Relaxed structures: P63/mmc Zr(0001) on P42/mnm GeO2(100)

8 cells of Zr(0001) on 6 of GeO2(100), with [1-100] along [001]; the film is strained by +2.6% and +2.0% in the plane and −1.4% along its normal. The learned potential PET-MAD placed the film on the substrate, for up to three pairs of terminations. DFT then relaxed up to 6 Å on each side of the interface, with the rest of the substrate held and the rest of the film rigid, and the same atoms of each slab alone.

The interface (Ge48O96Zr40), relaxed in r2SCAN+rVV10:
184
Lattice="5.7505 0 0 0 13.1987 0 0 0 43.2" pbc="T T F"
O 2.874 1.603 6.757
O 5.75 1.603 6.757
O 2.874 6.002 6.757
O 5.75 6.002 6.757
O 2.874 10.402 6.757
O 5.75 10.402 6.757
Ge 1.437 2.125 7.729
Ge 4.312 2.125 7.729
Ge 1.437 6.524 7.729
Ge 4.312 6.524 7.729
Ge 1.437 10.924 7.729
Ge 4.312 10.924 7.729
O 0 3.203 8.5
O 2.875 3.203 8.5
O 0 7.603 8.5
O 2.875 7.603 8.5
O 0 12.002 8.5
O 2.875 12.002 8.5
O 1.438 0.923 9.114
O 4.313 0.923 9.114
O 1.438 5.323 9.114
O 4.313 5.323 9.114
O 1.438 9.722 9.114
O 4.313 9.722 9.114
Ge 0 0.002 9.928
Ge 2.875 0.002 9.928
Ge 0 4.402 9.928
Ge 2.875 4.402 9.928
Ge 0 8.802 9.928
Ge 2.875 8.802 9.928
O 1.438 3.545 10.772
O 4.313 3.545 10.772
O 1.438 7.944 10.772
O 4.313 7.944 10.772
O 1.438 12.344 10.772
O 4.313 12.344 10.772
O 0 1.345 11.28
O 2.875 1.345 11.28
O 0 5.744 11.28
O 2.875 5.744 11.28
O 0 10.144 11.28
O 2.875 10.144 11.28
Ge 1.438 2.2 12.131
Ge 4.313 2.2 12.131
Ge 1.438 6.599 12.131
Ge 4.313 6.599 12.131
Ge 1.438 10.999 12.131
Ge 4.313 10.999 12.131
O 0 3.055 12.986
O 2.875 3.055 12.986
O 0 7.455 12.986
O 2.875 7.455 12.986
O 0 11.855 12.986
O 2.875 11.855 12.986
O 1.438 0.856 13.475
O 4.313 0.856 13.475
O 1.438 5.255 13.475
O 4.313 5.255 13.475
O 1.438 9.655 13.475
O 4.313 9.655 13.475
Ge 0 0 14.331
Ge 2.875 0 14.331
Ge 0 4.4 14.331
Ge 2.875 4.4 14.331
Ge 0 8.799 14.331
Ge 2.875 8.799 14.331
O 1.438 3.544 15.186
O 4.313 3.544 15.186
O 1.438 7.943 15.186
O 4.313 7.943 15.186
O 1.438 12.343 15.186
O 4.313 12.343 15.186
O 0 1.344 15.675
O 2.875 1.344 15.675
O 0 5.744 15.675
O 2.875 5.744 15.675
O 0 10.143 15.675
O 2.875 10.143 15.675
Ge 1.438 2.2 16.53
Ge 4.313 2.2 16.53
Ge 1.438 6.599 16.53
Ge 4.313 6.599 16.53
Ge 1.438 10.999 16.53
Ge 4.313 10.999 16.53
O 0 3.055 17.386
O 2.875 3.055 17.386
O 0 7.455 17.386
O 2.875 7.455 17.386
O 0 11.855 17.386
O 2.875 11.855 17.386
O 1.438 0.856 17.874
O 4.313 0.856 17.874
O 1.438 5.255 17.874
O 4.313 5.255 17.874
O 1.438 9.655 17.874
O 4.313 9.655 17.874
Ge 0 0 18.73
Ge 2.875 0 18.73
Ge 0 4.4 18.73
Ge 2.875 4.4 18.73
Ge 0 8.799 18.73
Ge 2.875 8.799 18.73
O 1.44 3.541 19.586
O 4.312 3.543 19.595
O 1.435 7.94 19.594
O 4.318 7.943 19.593
O 1.438 12.343 19.572
O 4.313 12.342 19.575
O 0.003 1.325 20.099
O 2.882 1.321 20.11
O 2.869 5.723 20.108
O 5.742 5.726 20.108
O 0.003 10.124 20.08
O 2.875 10.132 20.073
Ge 1.44 2.209 20.934
Ge 4.319 2.203 20.94
Ge 1.431 6.605 20.94
Ge 4.308 6.609 20.938
Ge 1.443 11.013 20.902
Ge 4.31 11.005 20.907
O 5.75 11.891 21.737
O 0.003 3.083 21.787
O 2.882 3.084 21.79
O 2.87 7.477 21.789
O 5.743 7.492 21.801
O 2.878 11.89 21.764
O 4.308 9.722 22.32
O 1.447 9.762 22.328
O 1.431 0.93 22.354
O 4.315 0.918 22.38
O 1.433 5.325 22.364
O 4.317 5.339 22.372
Ge 0.016 8.868 23.138
Ge 0.007 13.17 23.142
Ge 0.002 4.404 23.198
Ge 2.88 4.422 23.168
Ge 2.866 8.828 23.173
Ge 2.862 13.189 23.185
O 4.228 10.79 25.244
O 4.51 1.01 25.398
O 1.616 2.496 25.395
O 1.61 5.897 25.389
O 4.513 7.402 25.39
O 0.897 10.79 25.63
Zr 5.392 9.154 26.112
Zr 5.389 12.43 26.071
Zr 2.486 4.194 26.23
Zr 2.662 7.397 26.329
Zr 2.659 0.998 26.355
Zr 5.529 2.484 26.413
Zr 5.524 5.917 26.407
Zr 2.686 10.798 26.471
Zr 0.721 0.824 28.854
Zr 3.556 2.566 28.893
Zr 0.754 4.199 28.909
Zr 3.554 5.837 28.889
Zr 0.728 7.568 28.853
Zr 3.656 9.097 28.887
Zr 3.663 12.492 28.885
Zr 0.651 10.799 28.987
Zr 2.606 0.899 31.418
Zr 5.481 2.549 31.418
Zr 2.606 4.199 31.418
Zr 5.481 5.849 31.418
Zr 2.606 7.499 31.418
Zr 5.481 9.149 31.418
Zr 2.606 10.799 31.418
Zr 5.481 12.448 31.418
Zr 0.7 0.898 34.003
Zr 3.575 2.548 34.003
Zr 0.7 4.198 34.003
Zr 3.575 5.848 34.003
Zr 0.7 7.498 34.003
Zr 3.575 9.148 34.003
Zr 0.7 10.797 34.003
Zr 3.575 12.447 34.003
Zr 2.603 0.9 36.399
Zr 5.478 2.55 36.399
Zr 2.603 4.2 36.399
Zr 5.478 5.85 36.399
Zr 2.603 7.5 36.399
Zr 5.478 9.149 36.399
Zr 2.603 10.799 36.399
Zr 5.478 12.449 36.399

The strained slab of P63/mmc Zr(0001) alone (Zr40), relaxed in r2SCAN+rVV10:
40
Lattice="5.7505 0 0 0 13.1987 0 0 0 23.04" pbc="T T F"
Zr 2.703 0.91 6.544
Zr 5.564 2.571 6.543
Zr 2.693 4.215 6.54
Zr 5.568 5.862 6.543
Zr 2.698 7.522 6.544
Zr 5.561 9.159 6.541
Zr 2.706 10.817 6.545
Zr 5.558 12.469 6.54
Zr 0.794 0.915 8.938
Zr 3.668 2.564 8.941
Zr 0.796 4.213 8.941
Zr 3.667 5.864 8.939
Zr 0.793 7.512 8.94
Zr 3.669 9.163 8.943
Zr 0.792 10.813 8.934
Zr 3.669 12.463 8.944
Zr 2.7 0.911 11.519
Zr 5.576 2.561 11.519
Zr 2.7 4.211 11.519
Zr 5.576 5.861 11.519
Zr 2.7 7.511 11.519
Zr 5.576 9.16 11.519
Zr 2.7 10.81 11.519
Zr 5.576 12.46 11.519
Zr 0.794 0.91 14.103
Zr 3.669 2.56 14.103
Zr 0.794 4.21 14.103
Zr 3.669 5.86 14.103
Zr 0.794 7.51 14.103
Zr 3.669 9.16 14.103
Zr 0.794 10.809 14.103
Zr 3.669 12.459 14.103
Zr 2.697 0.912 16.5
Zr 5.572 2.562 16.5
Zr 2.697 4.212 16.5
Zr 5.572 5.862 16.5
Zr 2.697 7.512 16.5
Zr 5.572 9.161 16.5
Zr 2.697 10.811 16.5
Zr 5.572 12.461 16.5
